Relaxed surfaces of Hf2Te (C2/m)

Miller indices refer to the conventional cell with roughly a = 24.5 Å, b = 3.8 Å, c = 24.1 Å, beta = 121.2°. A slab's termination, or an adsorbate's site, needn't be the most stable one. Unless it was free, the lattice is the bulk crystal's, which may come from another functional.

A (31-2) slab (96 Hf and 48 Te atoms), relaxed in r2SCAN with the first 52 atoms held:
144
Lattice="13.5101 0 0 -1.0088 20.6365 0 0 0 28.8449" pbc="T T F"
Te 5.992 6.764 12.097
Hf 12.143 16.673 12.083
Hf 2.501 11.798 12.171
Te 9.812 0.421 12.278
Te 4.285 19.945 12.359
Hf 11.596 8.569 12.467
Te 8.105 13.603 12.541
Hf 1.953 3.693 12.555
Hf -0.324 13.138 12.847
Te 7.092 3.233 12.887
Hf 3.544 8.239 12.937
Hf 9.684 18.141 12.919
Hf 2.584 0.092 13.132
Hf 12.627 5.021 13.226
Te 9.133 10.044 13.3
Te 1.354 17.664 13.271
Hf 0.717 9.575 13.612
Hf 6.811 19.421 13.576
Hf 4.597 4.648 13.71
Hf 10.75 14.625 13.692
Hf 0.096 1.556 13.955
Te 2.339 14.139 14.007
Te 10.162 6.497 14.058
Hf 12.406 19.08 14.111
Hf 1.751 6.011 14.374
Hf 7.905 15.989 14.356
Hf 5.69 1.216 14.489
Hf 11.784 11.061 14.454
Te 11.147 2.972 14.794
Te 3.368 10.593 14.766
Hf -0.126 15.616 14.839
Hf 9.917 20.544 14.933
Hf 2.817 2.495 15.147
Hf 8.957 12.398 15.128
Hf 12.825 7.498 15.219
Te 5.41 17.404 15.179
Te 4.397 7.034 15.524
Hf 10.548 16.944 15.511
Hf 0.906 12.068 15.599
Te 8.216 0.691 15.706
Te 2.69 20.216 15.787
Hf 10 8.839 15.894
Hf 0.358 3.963 15.983
Te 6.509 13.873 15.969
Te 5.496 3.503 16.315
Hf 11.591 13.408 16.275
Hf 8.089 18.411 16.346
Hf 1.949 8.509 16.365
Hf 0.989 0.362 16.56
Hf 11.032 5.291 16.654
Te 7.538 10.314 16.728
Te -0.241 17.934 16.699
Te 3.865 9.314 7.299
Te 5.12 5.491 7.585
Hf 1.248 10.638 7.744
Te 0.903 2.585 7.874
Hf 10.974 15.316 7.913
Hf 2.835 14.517 8.065
Te 8.711 16.996 8.226
Hf 2.414 6.882 8.454
Hf 12.172 11.96 8.475
Hf -0.444 20.233 8.466
Te 10.302 20.546 8.66
Hf 5.696 1.909 8.767
Hf 0.252 16.149 8.769
Te 5.874 19.906 8.758
Hf 3.752 11.738 8.92
Hf 3.387 3.69 8.999
Te 8.271 3.121 9.119
Hf -0.257 8.351 9.131
Te 9.511 13.194 9.147
Te 2.846 17.335 9.309
Hf 4.914 7.639 9.543
Hf 11.33 17.822 9.47
Hf 1.188 12.941 9.619
Hf 0.651 4.799 9.793
Te 10.737 9.756 9.817
Hf 3.039 20.273 9.848
Hf 2.326 9.337 10.145
Hf 8.291 19.119 10.17
Hf 6.058 4.464 10.337
Hf 12.142 14.292 10.39
Hf 1.703 1.324 10.496
Te 11.742 6.224 10.599
Te 3.976 14.015 10.685
Hf 0.548 18.707 10.673
Hf 9.414 15.704 10.904
Hf 7.251 1.037 11.021
Hf -0.152 10.755 11.03
Hf 3.217 5.754 11.079
Te 5.007 10.251 11.204
Te 12.733 2.678 11.359
Hf 1.506 15.393 11.392
Hf 11.539 20.27 11.396
Hf 4.43 2.231 11.628
Hf 10.502 12.078 11.723
Te 6.955 17.128 11.739
Hf 0.875 7.302 11.784
Hf 12.675 9.799 17.007
Hf 3.049 5.011 17.121
Hf 5.231 19.632 17.1
Hf 9.124 14.882 17.232
Hf 11.968 1.81 17.312
Te 0.738 14.432 17.427
Hf 10.964 19.434 17.55
Te 8.538 6.831 17.633
Hf 10.312 11.308 17.725
Hf 6.211 16.129 17.738
Hf 0.14 6.314 17.822
Hf 4.078 1.589 17.921
Te 9.48 3.144 18.199
Te 1.811 10.89 18.207
Hf 9.408 0.061 18.298
Hf 11.844 15.888 18.413
Hf 7.467 12.646 18.502
Hf 1.484 2.79 18.551
Hf 11.219 7.822 18.64
Hf 9.327 17.545 18.816
Te 2.778 7.359 18.977
Hf 12.867 12.265 19.005
Te 3.988 17.676 18.981
Hf 8.641 9.417 19.288
Te 1.189 20.288 19.254
Hf 12.356 4.003 19.372
Hf 6.764 18.477 19.494
Hf 0.288 8.78 19.671
Te 5.307 14.06 19.748
Hf 12.99 0.758 19.842
Te 4.201 4.141 19.751
Hf 10.087 13.378 19.813
Hf 4.252 20.405 19.836
Hf 9.853 5.491 19.907
Hf 7.8 15.37 20.003
Te 11.794 18.287 20.309
Hf 1.376 5.184 20.377
Hf 11.095 10.241 20.375
Hf 3.187 1.777 20.71
Hf 10.433 2.05 20.689
Te 12.483 14.405 20.923
Hf 9.418 19.793 20.858
Te 7.821 0.389 21.031
Hf 12.329 6.503 20.978
Te 8.344 11.575 21.242
Te 9.693 7.812 21.621

A (112) slab (96 Hf and 48 Te atoms), relaxed in r2SCAN with the first 50 atoms held:
144
Lattice="12.4011 0 0 1.2181 22.6187 0 0 0 28.8266" pbc="T T F"
Hf 10.337 14.484 12.247
Te 7.631 19.99 12.194
Hf 10.744 0.756 12.368
Hf 3.648 3.543 12.435
Hf 0.991 9.042 12.388
Hf 2.18 17.947 12.442
Te 4.828 12.43 12.48
Te 9.37 11.745 12.939
Hf 12.019 6.229 12.977
Hf 13.207 15.134 13.032
Hf 10.55 20.633 12.984
Hf 2.236 0.801 13.051
Te 6.567 4.185 13.225
Hf 3.861 9.691 13.173
Hf 9.191 17.869 13.598
Te 10.985 3.529 13.676
Hf 12.259 12.4 13.73
Hf 2.487 6.86 13.754
Te 3.707 15.772 13.817
Hf 13.515 21.209 13.751
Hf 5.62 1.506 13.948
Te 8.372 0.766 14.078
Hf 10.895 9.572 14.314
Te 8.25 15.099 14.281
Hf 12.071 18.467 14.361
Hf 1.548 4.152 14.465
Te 5.369 7.52 14.545
Hf 2.724 13.046 14.512
Te 5.247 21.853 14.748
Hf 7.999 21.113 14.878
Te 9.912 6.846 15.01
Hf 0.104 1.41 15.075
Hf 1.361 10.219 15.097
Hf 11.132 15.758 15.073
Hf 4.428 4.75 15.228
Te 2.634 19.09 15.15
Te 7.052 18.434 15.601
Hf 9.758 12.927 15.654
Hf 3.069 1.986 15.842
Hf 0.412 7.485 15.795
Hf 1.601 16.39 15.849
Hf 11.383 21.818 15.776
Te 4.249 10.874 15.887
Te 8.791 10.188 16.346
Hf 11.439 4.672 16.385
Hf 12.628 13.577 16.439
Hf 9.971 19.076 16.391
Hf 2.875 21.863 16.458
Te 5.988 2.628 16.632
Hf 3.282 8.135 16.58
Te 3.818 9.724 7.396
Te 5.263 2.43 7.817
Hf 2.533 7.078 7.942
Te 11.312 9.682 7.905
Hf 12.017 12.48 7.934
Te 3.439 22.138 8.084
Hf 1.268 4.519 8.349
Hf 12.118 18.926 8.412
Te 8.571 21.107 8.425
Hf 7.792 1.22 8.518
Hf 2.468 13.362 8.529
Te 5.267 13.817 8.719
Hf 5.266 7.635 8.778
Hf 4.109 4.803 9.04
Hf 1.459 10.596 9.026
Hf 10.996 16.203 9.003
Hf 11.366 2.188 9.229
Hf 2.562 19.671 9.21
Te 9.848 13.36 9.535
Hf 2.732 2.183 9.607
Te 7.006 5.579 9.617
Hf 12.613 7.705 9.634
Hf 1.373 16.768 9.567
Hf 11.205 22.168 9.698
Hf 4.389 11.343 9.819
Te 11.53 5.053 10.245
Te 4.175 17.371 10.181
Hf 9.83 19.295 10.262
Hf 0.501 0.055 10.374
Hf 3.008 8.47 10.425
Hf 12.786 14.07 10.37
Hf 6.177 2.921 10.583
Te 8.982 2.425 10.763
Hf 11.437 11.1 10.843
Te 8.796 16.638 10.882
Hf 2.098 5.711 11.068
Te 5.957 9.177 11.095
Hf 3.385 14.641 11.057
Hf 12.647 19.994 11.055
Te 4.579 0.695 11.336
Hf 8.641 22.594 11.276
Hf 0.675 2.936 11.65
Te 10.464 8.415 11.596
Hf 1.961 11.852 11.683
Hf 11.717 17.29 11.716
Hf 5.047 6.284 11.825
Te 3.267 20.609 11.839
Te 10.352 2.009 16.987
Hf 8.573 16.334 17.002
Hf 1.903 5.329 17.11
Hf 11.658 10.767 17.144
Te 3.155 14.204 17.23
Hf 12.945 19.683 17.177
Te 9.04 21.924 17.491
Hf 4.978 0.025 17.551
Te 7.662 13.441 17.732
Hf 0.972 2.624 17.771
Hf 10.234 7.978 17.769
Hf 11.521 16.908 17.759
Te 4.823 5.98 17.945
Hf 2.182 11.518 17.983
Te 4.637 20.194 18.064
Hf 7.442 19.698 18.244
Hf 10.611 14.149 18.402
Hf 0.834 8.548 18.456
Hf 13.118 22.564 18.453
Hf 3.789 3.324 18.564
Te 9.444 5.248 18.645
Te 2.089 17.566 18.581
Hf 9.231 11.275 19.007
Hf 2.414 0.45 19.128
Hf 1.006 14.914 19.193
Te 6.613 17.04 19.21
Hf 10.887 20.436 19.22
Hf 12.246 5.85 19.259
Te 3.771 9.258 19.291
Hf 11.057 2.948 19.617
Hf 2.253 20.431 19.598
Hf 2.623 6.416 19.824
Hf 12.16 12.023 19.8
Hf 9.51 17.816 19.786
Hf 8.353 14.983 20.048
Te 8.352 8.802 20.108
Hf 11.151 9.257 20.298
Hf 5.827 21.398 20.309
Te 5.049 1.512 20.402
Hf 1.501 3.693 20.415
Hf 12.351 18.1 20.477
Te 10.18 0.48 20.743
Hf 1.602 10.139 20.892
Te 2.307 12.936 20.921
Hf 11.086 15.54 20.885
Te 8.357 20.189 21.009
Te 9.801 12.895 21.431

A (11-4) slab (96 Hf and 48 Te atoms), relaxed in r2SCAN with the first 50 atoms held:
144
Lattice="12.4011 0 0 -2.2576 24.3761 0 0 0 27.5161" pbc="T T F"
Hf 5.124 24.156 11.496
Hf 0.953 15.326 11.799
Hf 11.046 3.839 11.86
Hf 10.474 14.36 11.885
Hf 8.176 2.844 11.967
Te 7.509 13.36 11.978
Te 5.294 1.821 12.089
Te 1.314 18.272 12.266
Te 11.5 6.733 12.377
Hf -1.568 17.249 12.388
Hf 8.536 5.732 12.469
Hf 7.964 16.254 12.494
Hf 5.656 4.766 12.555
Hf -0.773 20.313 12.858
Hf 9.401 8.723 12.999
Te 1.133 9.91 13.002
Hf 8.758 19.301 12.976
Hf 6.436 7.766 13.064
Te 5.857 18.294 13.084
Te 3.517 6.754 13.173
Te -0.385 23.233 13.346
Hf 9.127 22.214 13.464
Hf 7.269 10.752 13.591
Hf 6.26 21.205 13.58
Hf 3.885 9.616 13.693
Hf 2.144 12.486 13.823
Hf 12.17 0.897 13.936
Hf 11.161 11.35 13.925
Hf 7.045 24.264 14.052
Te 4.157 23.245 14.17
Te 2.512 15.348 14.343
Te 0.172 3.807 14.432
Hf 9.672 2.801 14.54
Te 4.896 12.192 14.514
Hf 9.03 13.379 14.517
Hf -0.407 14.336 14.452
Hf 6.802 1.789 14.658
Hf 10.466 5.848 15.022
Hf 9.895 16.37 15.047
Hf 0.374 17.335 14.961
Hf 7.597 4.853 15.128
Te 6.93 15.369 15.14
Te 4.715 3.83 15.25
Te 0.735 20.281 15.427
Te 10.921 8.742 15.538
Hf 10.254 19.258 15.549
Hf 7.956 7.741 15.631
Hf 5.076 6.776 15.717
Hf 7.384 18.263 15.656
Hf -1.352 22.322 16.02
Te 5.425 19.525 7.471
Te 3.39 11.595 7.676
Te -1.147 24.314 7.794
Hf 0.029 7.516 7.852
Hf 3.157 8.834 8.002
Hf 8.081 20.339 7.954
Hf -1.555 21.48 8.031
Te 11.669 4.709 8.135
Te 5.998 7.974 8.084
Hf 0.62 10.337 8.183
Hf 10.191 9.295 8.328
Hf 8.522 23.216 8.291
Hf 5.696 22.152 8.53
Te 8.171 11.47 8.557
Te 3.767 24.36 8.614
Hf 11.635 1.868 8.831
Hf 11.052 12.338 8.825
Te 1.662 16.299 8.803
Hf 8.823 0.881 8.891
Hf 1.489 13.385 8.864
Hf -1.052 15.247 9.229
Hf 9.143 3.73 9.333
Hf 8.589 14.235 9.457
Hf 6.341 2.739 9.553
Te 6.572 16.338 9.731
Te 4.317 4.775 9.83
Hf 7.119 5.848 9.789
Hf 10.079 6.667 9.805
Hf 9.343 17.347 9.797
Hf -0.253 18.279 9.794
Te 1.645 7.705 10.109
Te 0.303 21.204 10.228
Hf 7.87 8.751 10.432
Hf 6.745 19.207 10.374
Hf 9.706 20.218 10.391
Hf 4.457 7.651 10.547
Hf 2.686 10.492 10.507
Hf -1.839 23.305 10.726
Hf -0.68 9.362 10.827
Hf 7.612 22.231 10.93
Te 4.682 21.245 11.062
Te 3.106 13.364 11.236
Te 0.785 1.868 11.263
Te 5.472 10.217 11.325
Hf 9.562 11.35 11.336
Hf 10.28 0.783 11.437
Hf 0.173 12.326 11.365
Hf 8.15 21.319 16.079
Hf 5.856 9.776 16.151
Hf 8.868 10.752 16.18
Te 0.557 11.885 16.191
Te 2.923 8.738 16.28
Te 5.244 20.233 16.253
Te 1.347 0.857 16.454
Hf 8.561 24.247 16.586
Hf 6.709 12.74 16.689
Hf 5.611 23.173 16.79
Hf 3.343 11.61 17.009
Hf 1.572 14.451 16.969
Hf 8.724 1.884 17.125
Hf 11.686 2.895 17.143
Hf 10.56 13.351 17.084
Te 5.726 0.898 17.288
Te 4.384 14.397 17.407
Hf 6.282 3.823 17.722
Hf 9.087 4.755 17.72
Hf 8.351 15.435 17.711
Hf -1.09 16.253 17.727
Te 1.712 17.326 17.686
Te 11.858 5.764 17.786
Hf -0.312 19.363 17.964
Hf 9.841 7.867 18.06
Hf 9.287 18.372 18.183
Hf 7.081 6.855 18.287
Hf 9.607 21.221 18.625
Te 4.367 5.802 18.713
Hf 4.54 8.717 18.652
Hf 7.378 9.764 18.691
Hf 6.795 20.234 18.685
Te 0.004 22.118 18.903
Te 10.259 10.632 18.959
Hf -1.925 24.326 18.986
Hf 8.239 12.807 19.188
Hf 7.65 23.262 19.226
Hf 5.409 11.765 19.334
Te 0.031 14.127 19.432
Te 6.761 17.393 19.381
Hf 7.584 0.622 19.485
Hf 2.872 13.268 19.514
Hf 10.349 1.763 19.562
Hf 6 14.586 19.664
Te 4.919 22.164 19.722
Te 2.639 10.507 19.84
Te 0.604 2.577 20.045

A (31-1) slab (96 Hf and 48 Te atoms), relaxed in r2SCAN:
144
Lattice="13.5101 0 0 0.5864 20.6529 0 0 0 29.6064" pbc="T T F"
Te 3.632 19.865 7.589
Hf 13.075 16.313 7.894
Hf 13.727 13.278 8.106
Hf 3.177 2.031 8.224
Hf 1.177 9.461 8.255
Hf 2.102 5.668 8.363
Te 10.51 17.824 8.517
Te 13.153 7.052 8.935
Te 12.206 10.812 8.879
Te 11.17 14.326 8.909
Te 0.682 3.134 8.994
Hf 2.232 17.535 9.113
Hf 0.821 0.07 9.201
Hf 8.769 1.252 9.232
Hf 2.858 14.102 9.236
Te 7.161 20.332 9.31
Hf 4.825 6.496 9.44
Hf 3.834 10.32 9.351
Te 11.482 0.592 9.508
Hf 5.647 2.59 9.804
Hf 12.998 18.396 9.999
Te 5.366 15.04 10.081
Te 7.388 7.319 10.236
Te 6.406 11.12 10.174
Hf 1.364 11.69 10.2
Te 8.405 3.74 10.277
Hf 2.384 7.91 10.283
Hf 13.863 15.266 10.321
Hf 3.9 0.124 10.395
Hf 3.29 4.16 10.409
Hf 9.992 19.544 10.75
Hf 11 16.272 11.08
Hf 0.631 5.378 11.236
Hf 13.103 9.106 11.158
Hf 12.056 12.713 11.194
Hf 1.692 1.754 11.478
Hf 4.173 12.469 11.514
Hf 2.064 19.192 11.526
Hf 5.199 8.743 11.563
Hf 3.137 16.021 11.609
Hf 6.177 4.985 11.703
Hf 7.26 1.334 11.876
Te 8.48 17.467 12.13
Te 9.637 13.96 12.348
Hf 13.104 20.605 12.262
Te 11.74 6.776 12.362
Hf 2.349 9.946 12.436
Te 10.692 10.378 12.361
Te 12.745 3.062 12.456
Hf 3.384 6.269 12.518
Hf 1.32 13.541 12.505
Hf 13.696 17.03 12.607
Hf 4.457 2.522 12.699
Te 5.872 20.145 12.982
Te 9.778 0.588 13.087
Hf 11.194 18.328 13.436
Hf 0.911 7.581 13.641
Hf 13.378 11.16 13.652
Hf 12.301 14.712 13.669
Hf 1.977 3.903 13.768
Te 4.974 10.701 13.802
Te 6.019 7.038 13.869
Te 3.976 14.281 13.863
Te 3.012 17.827 13.882
Hf 2.613 0.246 13.964
Te 7.136 3.383 14.01
Hf 8.346 19.492 14.273
Hf 9.434 15.98 14.525
Hf 12.621 5.112 14.63
Hf 11.568 8.704 14.646
Hf 10.523 12.304 14.644
Hf 0.103 1.535 14.839
Hf 13.993 19.118 14.768
Hf 3.574 8.348 14.962
Hf 2.528 11.949 14.96
Hf 1.475 15.54 14.976
Hf 4.663 4.673 15.081
Hf 5.75 1.161 15.333
Te 6.96 17.27 15.596
Hf 11.484 20.407 15.642
Te 11.084 2.826 15.724
Te 10.12 6.371 15.743
Te 8.078 13.615 15.737
Te 9.122 9.952 15.805
Hf 12.119 16.75 15.839
Hf 1.796 5.941 15.937
Hf 0.719 9.493 15.955
Hf 13.185 13.072 15.966
Hf 2.903 2.325 16.17
Te 4.318 20.065 16.519
Te 8.224 0.508 16.624
Hf 9.639 18.131 16.907
Hf 0.401 3.623 16.999
Hf 12.777 7.112 17.102
Hf 10.713 14.384 17.089
Te 3.405 10.275 17.246
Hf 11.747 10.707 17.17
Te 2.356 13.877 17.245
Te 1.351 17.591 17.151
Hf 0.993 0.047 17.345
Te 4.459 6.693 17.258
Te 5.617 3.186 17.476
Hf 6.836 19.319 17.731
Hf 7.92 15.668 17.903
Hf 10.959 4.632 17.997
Hf 8.898 11.91 18.043
Hf 12.032 1.461 18.08
Hf 9.923 8.184 18.093
Hf 12.405 18.899 18.129
Hf 2.04 7.939 18.413
Hf 0.994 11.547 18.448
Hf 13.465 15.275 18.371
Hf 3.096 4.381 18.526
Hf 4.105 1.109 18.856
Hf 10.807 16.493 19.197
Hf 10.197 20.529 19.212
Hf 0.234 5.387 19.285
Hf 11.713 12.742 19.323
Te 5.692 16.913 19.329
Hf 12.733 8.963 19.406
Te 7.69 9.533 19.433
Te 6.709 13.334 19.371
Te 8.731 5.613 19.526
Hf 1.098 2.256 19.607
Hf 8.449 18.063 19.803
Te 2.615 20.06 20.099
Hf 9.271 14.157 20.166
Te 6.936 0.321 20.296
Hf 10.262 10.333 20.255
Hf 11.239 6.551 20.371
Hf 5.327 19.4 20.374
Hf 13.275 20.583 20.405
Hf 11.865 3.118 20.494
Te 13.414 17.519 20.613
Te 2.927 6.327 20.698
Te 1.891 9.841 20.727
Te 0.944 13.601 20.672
Te 3.587 2.829 21.089
Hf 11.994 14.985 21.244
Hf 12.92 11.192 21.352
Hf 10.919 18.622 21.382
Hf 0.369 7.375 21.501
Hf 1.022 4.34 21.712
Te 10.464 0.788 22.017

A (11-3) slab (96 Hf and 48 Te atoms), relaxed in r2SCAN:
144
Lattice="12.4011 0 0 -1.6783 22.5892 0 0 0 28.2321" pbc="T T F"
Te 11.83 1.792 7.173
Te 0.199 16.711 7.16
Te 8.105 11.658 7.28
Te 5.521 19.588 7.319
Hf 0.609 4.46 7.704
Te 6.558 4.914 7.953
Hf 3.739 5.776 8.039
Te 3.961 8.559 8.219
Hf 10.629 12.433 8.189
Hf 0.805 14.192 8.426
Hf 10.811 6.15 8.49
Hf 1.194 7.232 8.504
Hf 10.586 21.85 8.46
Hf 7.949 20.204 8.594
Hf 8.003 14.026 8.869
Hf 10.749 15.274 8.904
Hf 5.366 21.893 8.945
Hf 9.773 0.505 9.112
Te 8.735 8.169 9.133
Te 5.964 16.003 9.132
Te 5.02 1.35 9.21
Hf 7.716 2.643 9.392
Hf 11.603 9.137 9.439
Hf 10.716 3.335 9.541
Hf 1.981 10.169 9.589
Hf -0.657 17.971 9.658
Te 2.259 4.259 9.93
Hf 8.687 17.007 9.964
Hf 5.083 4.135 10.342
Hf 9.08 10.888 10.274
Hf 6.104 18.651 10.316
Te 2.487 13.016 10.417
Te 0.008 20.851 10.359
Hf 8.453 5.364 10.458
Hf -0.418 11.874 10.61
Hf 3.255 6.98 10.774
Hf -0.05 5.83 10.965
Hf 9.579 19.675 11.045
Te 6.869 12.61 11.089
Te 4.083 20.583 11.115
Hf 11.767 0.053 11.368
Hf 9.723 13.805 11.357
Hf 0.257 14.868 11.362
Hf 7.092 21.356 11.491
Te 6.011 6.55 11.572
Hf 10.177 7.738 11.798
Hf 6.314 0.852 11.893
Hf 9.233 1.842 11.933
Hf 6.973 15.406 11.937
Te 1.137 17.584 11.925
Hf 0.75 8.703 11.951
Te 3.635 9.715 11.982
Te 12.107 2.925 12.078
Hf 10.51 16.976 12.314
Te 4.819 17.304 12.623
Te 4.149 2.728 12.746
Hf 7.064 3.791 12.759
Te 8.068 9.544 12.759
Hf 10.023 4.828 12.962
Hf 10.986 10.636 12.977
Hf 1.517 11.6 12.975
Hf -0.568 19.71 13.019
Hf 7.769 18.185 13.063
Te 1.807 6.052 13.185
Hf 8.417 12.363 13.695
Hf 5.373 20.033 13.689
Hf 4.504 5.426 13.786
Te 1.939 14.344 13.831
Hf 9.099 20.984 13.788
Te -0.55 22.502 13.829
Hf 7.825 6.672 13.878
Hf 11.355 13.537 13.885
Hf 8.234 0.387 14.348
Hf 11.763 7.251 14.354
Hf 2.684 8.497 14.446
Te 6.06 14.011 14.403
Hf 8.811 15.528 14.444
Te 3.57 22.169 14.401
Hf 11.171 1.56 14.537
Hf 0.136 16.48 14.543
Te 5.38 7.872 15.047
Hf 6.077 16.802 15.213
Hf 10.142 18.328 15.169
Hf 5.67 2.324 15.257
Hf 8.602 3.287 15.256
Hf 9.565 9.095 15.27
Te 11.52 4.379 15.474
Hf 0.123 10.132 15.474
Te 3.038 11.196 15.486
Te 0.69 19.208 15.609
Hf 7.401 19.536 15.918
Te 7.482 10.998 16.154
Te 3.553 4.209 16.25
Hf 6.438 5.22 16.282
Hf 10.356 12.081 16.299
Hf 0.874 13.072 16.34
Te 4.372 18.928 16.307
Hf -1.464 21.107 16.295
Hf 9.412 6.185 16.435
Te 1.177 7.373 16.661
Hf 10.819 15.157 16.741
Hf 9.866 0.118 16.875
Hf 7.822 13.871 16.864
Hf 5.253 21.645 16.87
Te 0.318 1.313 17.144
Te 1.426 15.929 17.117
Hf 8.331 16.837 17.187
Hf 7.237 8.093 17.267
Hf 3.933 6.943 17.458
Hf 7.606 2.049 17.622
Te 4.701 0.907 17.815
Hf 11.135 8.559 17.775
Hf 2.104 9.788 17.891
Te 5.501 15.662 17.873
Hf -0.595 17.861 17.916
Hf 10.509 3.035 17.958
Te 4.928 9.664 18.302
Hf 9.224 19.506 18.268
Hf 5.207 3.754 18.643
Hf 6.167 18.541 18.574
Hf 8.872 10.588 18.691
Hf 7.986 4.786 18.793
Hf -0.529 11.28 18.84
Te 2.168 12.574 19.022
Te 10.854 5.754 19.099
Hf 9.816 13.419 19.12
Te -0.455 20.509 19.1
Hf 0.143 14.619 19.287
Hf 7.162 21.238 19.328
Hf 9.907 22.486 19.363
Hf 9.961 16.309 19.638
Hf 5.994 6.692 19.728
Hf 8.777 7.774 19.742
Hf 7.325 14.662 19.772
Hf 4.704 22.321 19.806
Hf 8.959 1.49 20.043
Te 3.227 5.364 20.013
Hf 3.448 8.147 20.193
Te 0.63 9.01 20.279
Hf 6.578 9.463 20.528
Te -0.012 16.925 20.913
Te 11.484 2.265 20.953
Te 7.759 12.131 21.059
Te 5.31 19.802 21.072

A (31-4) slab (96 Hf and 48 Te atoms), relaxed in r2SCAN with the first 62 atoms held:
144
Lattice="13.5101 0 0 -4.1992 22.2588 0 0 0 29.1613" pbc="T T F"
Te 0.624 20.849 11.9
Hf 6.81 11.608 12.04
Hf 12.904 2.436 12.107
Hf 8.599 19.043 12.127
Te 1.206 9.777 12.245
Hf 10.415 4.082 12.438
Te 4.347 13.268 12.379
Hf 5.763 20.513 12.357
Hf -1.241 11.439 12.59
Hf 3.304 22.167 12.7
Te 7.956 5.688 12.801
Hf 9.442 12.918 12.82
Hf 4.629 1.328 12.932
Hf 2.5 3.923 13.052
Hf 6.999 14.591 13.163
Te 8.484 21.822 13.182
Hf -0.373 5.343 13.283
Hf 4.171 16.071 13.393
Hf 10.224 1.169 13.545
Hf 10.678 6.997 13.626
Te -1.417 14.242 13.604
Te 1.724 17.733 13.739
Hf 7.736 2.815 13.877
Hf 7.842 8.467 13.856
Hf 9.63 15.902 13.943
Te 2.306 6.661 14.084
Te 5.377 10.127 14.193
Hf 6.806 17.385 14.173
Te 5.026 3.798 14.371
Hf -0.189 8.261 14.431
Hf 4.369 19.06 14.518
Hf 10.476 9.762 14.643
Hf 1.524 20.562 14.73
Te 0.508 2.765 14.79
Hf 8.039 11.437 14.988
Te 9.469 18.695 14.968
Te -0.971 22.162 15.078
Hf 5.215 12.921 15.218
Hf 11.309 3.748 15.285
Hf 7.003 20.356 15.305
Te -0.389 11.089 15.423
Hf 4.168 21.826 15.535
Hf 8.82 5.395 15.616
Te 2.752 14.581 15.557
Hf 10.674 12.752 15.768
Hf 5.908 1.221 15.878
Te 6.361 7.001 15.979
Hf 7.846 14.231 15.998
Hf 3.034 2.641 16.11
Hf 0.905 5.236 16.23
Hf 5.403 15.904 16.341
Te 11.088 0.876 16.36
Hf 11.541 6.656 16.461
Hf 2.576 17.384 16.571
Hf 8.629 2.482 16.723
Hf 9.082 8.309 16.804
Te 10.498 15.555 16.782
Te 0.129 19.046 16.917
Hf 6.247 9.779 17.034
Hf 6.14 4.128 17.055
Hf 8.035 17.214 17.121
Te 0.711 7.974 17.262
Te 8.671 7.907 7.54
Hf 10.916 6.162 7.953
Te 3.95 0.653 8.12
Hf 0.103 7.24 8.542
Te 2.503 19.803 8.467
Te 2.548 8.635 8.615
Hf 11.228 8.946 8.678
Hf 4.777 18.127 8.791
Hf 8.342 10.337 9.039
Te 6.107 12.202 8.965
Hf 1.113 1.243 9.179
Hf 12.053 2.713 9.287
Hf 7.414 19.298 9.392
Te -3.554 20.569 9.367
Hf 4.996 21.02 9.532
Te 9.485 4.247 9.567
Hf 0.331 10.118 9.563
Hf 10.948 11.622 9.715
Hf 1.976 22.229 9.846
Hf 8.623 13.344 10.008
Hf 3.851 2.594 10.11
Hf 1.077 4.094 10.109
Te 0.034 12.982 10.116
Hf 5.8 14.77 10.328
Hf 7.691 22.153 10.375
Hf 12.182 5.646 10.542
Hf 9.367 7.121 10.587
Te 3.283 16.358 10.556
Te 3.748 5.365 10.706
Hf 9.284 1.502 10.779
Hf -2.325 14.534 10.887
Te 6.934 8.806 11.026
Hf 8.369 16.103 10.969
Te 6.571 2.497 11.129
Hf 1.42 7.04 11.218
Hf 5.955 17.738 11.416
Hf -1.446 8.439 11.477
Hf 3.086 19.218 11.502
Te -2.534 17.351 11.598
Te 2.046 1.301 11.815
Hf 9.624 10.105 11.863
Te 3.488 5.262 17.346
Hf 5.221 18.718 17.298
Te 3.869 11.472 17.563
Hf -1.751 9.605 17.659
Hf 8.89 11.084 17.745
Hf 2.781 20.384 17.685
Hf -0.085 21.783 17.943
Te 12.473 4.067 18.032
Te 7.911 20.016 18.135
Hf 6.477 12.719 18.192
Hf 3.66 14.288 18.275
Hf 9.761 5.062 18.383
Te 1.786 1.199 18.455
Hf 6.862 0.918 18.619
Te -1.948 12.464 18.605
Hf 5.478 21.701 18.574
Hf 7.154 6.67 18.786
Hf 9.045 14.053 18.834
Te 1.301 15.84 19.045
Hf 4.457 2.47 19.053
Hf 1.683 3.969 19.051
Hf 6.222 15.478 19.153
Hf -0.641 6.593 19.315
Hf 3.897 17.201 19.447
Te 9.56 2.317 19.594
Hf 9.849 7.803 19.629
Hf 1.004 18.704 19.598
Te 4.889 8.253 19.794
Hf 7.431 9.525 19.769
Hf 6.991 3.851 19.874
Hf 4.421 5.321 19.982
Hf 6.503 18.485 20.123
Te 8.738 16.621 20.196
Hf 10.068 10.695 20.37
Hf 3.617 19.877 20.484
Te -1.213 20.187 20.546
Hf 1.232 21.583 20.62
Te -1.168 9.019 20.695
Te 1.585 5.911 21.042
Hf 8.128 0.402 21.209
Te 6.174 20.916 21.621
